Relaxed surfaces of NiNb2O6 (P42/mnm)

Miller indices refer to the conventional cell with roughly a = 4.8 Å, c = 9.2 Å. A slab's termination, or an adsorbate's site, needn't be the most stable one. Unless it was free, the lattice is the bulk crystal's, which may come from another functional.

A (100) slab with H2O added as an adsorbate (2 H, 16 Nb, 8 Ni and 49 O atoms), relaxed in r2SCAN+U with the first 24 atoms held:
75
Lattice="-9.4658 0 0 -4.7329 -9.0984 0 0 0 23.7953" pbc="T T F"
O -9.948 -7.49 6.084
O -5.212 -7.489 6.085
O -10.149 -4.547 6.099
O -5.414 -4.547 6.099
O -9.947 -1.603 6.091
O -5.217 -1.603 6.091
Nb -9.566 -6.076 7.122
Nb -4.833 -6.074 7.122
Nb -9.565 -3.022 7.122
Nb -4.832 -3.021 7.122
Ni -14.112 -9.096 7.153
Ni -9.383 -9.095 7.152
O -8.331 -4.549 7.831
O -3.598 -4.55 7.832
O -13.057 -7.483 7.997
O -8.323 -7.483 7.995
O -8.319 -1.617 7.993
O -3.586 -1.617 7.993
O -10.799 -6.095 8.535
O -6.066 -6.095 8.534
O -10.795 -3.001 8.537
O -6.062 -3.002 8.537
O -10.852 -9.097 8.609
O -6.118 -9.097 8.608
Nb -7.082 -7.626 9.429
Ni -2.376 -4.568 9.424
Ni -7.124 -4.549 9.415
Nb -11.859 -7.565 9.494
Nb -2.425 -1.557 9.505
Nb -7.119 -1.504 9.466
O -12.747 -9.093 10.349
O -3.278 -0.005 10.349
O -8.019 -6.142 10.398
O -3.317 -6.141 10.398
O -8.033 -2.956 10.395
O -3.309 -2.983 10.402
O -10.393 -7.506 10.935
O -5.68 -7.519 10.91
O -10.361 -4.607 10.949
O -5.671 -4.553 10.944
O -5.661 -1.575 10.907
O -0.936 -1.589 10.883
Nb -4.805 -6.067 11.843
Nb -9.539 -3.103 11.766
Nb -4.811 -3.046 11.846
Ni -9.468 -9.091 11.911
Nb -9.331 -6.152 11.867
Ni -0.036 -0.028 11.882
O -13.167 -7.538 12.73
O -8.466 -4.546 12.68
O -3.766 -4.546 12.678
O -8.452 -1.578 12.75
O -8.354 -7.543 12.836
O -3.73 -1.572 12.755
O -10.667 -6.136 13.333
O -5.976 -6.116 13.324
O -10.721 -2.959 13.259
O -5.999 -2.944 13.306
O -1.262 -0.066 13.477
O -5.968 -0.003 13.534
Nb -11.897 -7.508 14.093
Ni -11.768 -4.548 14.13
Nb -2.488 -1.533 14.146
Ni -7.076 -4.502 14.154
Nb -7.269 -1.492 14.169
Nb -7.121 -7.56 14.383
O -12.638 -9.036 15.129
O -12.419 -6.182 15.214
O -7.714 -6.08 15.195
O -2.804 -2.951 15.218
O -7.605 -2.895 15.238
O -3.109 -0.015 15.208
H -4.724 -8.306 15.616
O -5.388 -7.591 15.756
H -4.838 -6.792 15.851

A (100) slab with H2O added as an adsorbate (2 H, 16 Nb, 8 Ni and 49 O atoms), relaxed in r2SCAN+U with the first 24 atoms held:
75
Lattice="-9.4658 0 0 -4.7329 -9.0984 0 0 0 23.7953" pbc="T T F"
O -9.948 -7.49 6.084
O -5.212 -7.489 6.085
O -10.149 -4.547 6.099
O -5.414 -4.547 6.099
O -9.947 -1.603 6.091
O -5.217 -1.603 6.091
Nb -9.566 -6.076 7.122
Nb -4.833 -6.074 7.122
Nb -9.565 -3.022 7.122
Nb -4.832 -3.021 7.122
Ni -14.112 -9.096 7.153
Ni -9.383 -9.095 7.152
O -8.331 -4.549 7.831
O -3.598 -4.55 7.832
O -13.057 -7.483 7.997
O -8.323 -7.483 7.995
O -8.319 -1.617 7.993
O -3.586 -1.617 7.993
O -10.799 -6.095 8.535
O -6.066 -6.095 8.534
O -10.795 -3.001 8.537
O -6.062 -3.002 8.537
O -10.852 -9.097 8.609
O -6.118 -9.097 8.608
Nb -7.103 -7.615 9.45
Ni -2.4 -4.565 9.413
Ni -7.114 -4.542 9.435
Nb -11.845 -7.605 9.456
Nb -7.122 -1.563 9.499
Nb -2.405 -1.549 9.482
O -8.01 -0.012 10.339
O -3.284 -0.009 10.34
O -3.325 -6.152 10.387
O -8.034 -6.137 10.393
O -3.292 -2.977 10.396
O -8.07 -2.949 10.405
O -10.4 -7.531 10.912
O -5.685 -7.518 10.905
O -10.398 -4.543 10.93
O -5.646 -1.605 10.939
O -0.948 -1.563 10.926
O -5.656 -4.503 10.954
Nb -4.833 -5.97 11.744
Ni -14.171 -9.06 11.805
Nb -9.49 -6.052 11.757
Nb -9.565 -3.03 11.874
Ni -4.717 -0.018 11.913
Nb -4.596 -2.885 11.998
O -13.149 -7.506 12.711
O -8.422 -7.542 12.729
O -3.745 -4.555 12.67
O -8.504 -4.525 12.672
O -8.457 -1.565 12.748
O -3.565 -1.549 12.826
O -10.668 -6.155 13.283
O -5.988 -6.143 13.315
O -10.79 -3.016 13.318
O -5.965 -2.958 13.342
O -5.943 -0.031 13.538
O -5.797 -8.999 13.566
Nb -11.929 -7.557 14.093
Ni -11.833 -4.628 14.132
Ni -7.057 -4.524 14.124
H -5.054 -9.069 14.195
Nb -7.267 -7.505 14.176
Nb -7.221 -1.533 14.153
Nb -2.346 -1.687 14.596
O -12.678 -9.095 15.054
O -7.806 -9.079 15.156
O -12.31 -6.213 15.226
O -7.719 -6.122 15.194
O -3.245 -3.101 15.17
O -7.653 -2.915 15.24
O -10.282 -1.717 15.691
H -9.51 -2.276 15.869

A (100) slab (16 Nb, 8 Ni and 48 O atoms), relaxed in r2SCAN+U with the first 24 atoms held:
72
Lattice="-9.4658 0 0 -4.7329 -9.0984 0 0 0 23.7953" pbc="T T F"
O -9.948 -7.49 6.084
O -5.212 -7.489 6.085
O -10.149 -4.547 6.099
O -5.414 -4.547 6.099
O -9.947 -1.603 6.091
O -5.217 -1.603 6.091
Nb -9.566 -6.076 7.122
Nb -4.833 -6.074 7.122
Nb -9.565 -3.022 7.122
Nb -4.832 -3.021 7.122
Ni -14.112 -9.096 7.153
Ni -9.383 -9.095 7.152
O -8.331 -4.549 7.831
O -3.598 -4.55 7.832
O -13.057 -7.483 7.997
O -8.323 -7.483 7.995
O -8.319 -1.617 7.993
O -3.586 -1.617 7.993
O -10.799 -6.095 8.535
O -6.066 -6.095 8.534
O -10.795 -3.001 8.537
O -6.062 -3.002 8.537
O -10.852 -9.097 8.609
O -6.118 -9.097 8.608
Ni -7.117 -4.549 9.419
Ni -2.384 -4.549 9.419
Nb -11.854 -7.582 9.474
Nb -7.118 -7.585 9.471
Nb -7.119 -1.515 9.472
Nb -2.388 -1.517 9.473
O -3.278 0 10.35
O -8.03 -6.14 10.401
O -3.297 -6.139 10.4
O -8.028 -2.958 10.402
O -3.295 -2.958 10.401
O -8.011 0 10.351
O -10.395 -7.513 10.906
O -5.661 -7.513 10.904
O -5.662 -1.585 10.906
O -0.93 -1.584 10.907
O -10.378 -4.549 10.953
O -5.646 -4.549 10.952
Nb -9.487 -6.062 11.829
Nb -4.757 -6.062 11.832
Nb -9.488 -3.037 11.829
Nb -4.757 -3.038 11.83
Ni -4.752 0 11.896
Ni -0.02 0 11.895
O -8.467 -4.548 12.681
O -3.734 -4.548 12.681
O -13.155 -7.537 12.766
O -8.421 -7.538 12.765
O -8.425 -1.558 12.767
O -3.691 -1.559 12.764
O -10.677 -6.157 13.314
O -5.949 -6.156 13.309
O -10.681 -2.942 13.31
O -5.951 -2.942 13.308
O -5.962 -9.097 13.512
O -5.963 0 13.51
Nb -11.943 -7.569 14.187
Nb -7.211 -7.571 14.189
Ni -11.746 -4.547 14.151
Ni -7.014 -4.548 14.153
Nb -7.211 -1.527 14.187
Nb -2.477 -1.529 14.185
O -12.553 -9.096 15.193
O -12.31 -6.148 15.219
O -7.575 -6.15 15.221
O -7.576 -2.945 15.223
O -2.844 -2.945 15.223
O -3.09 -0.001 15.191
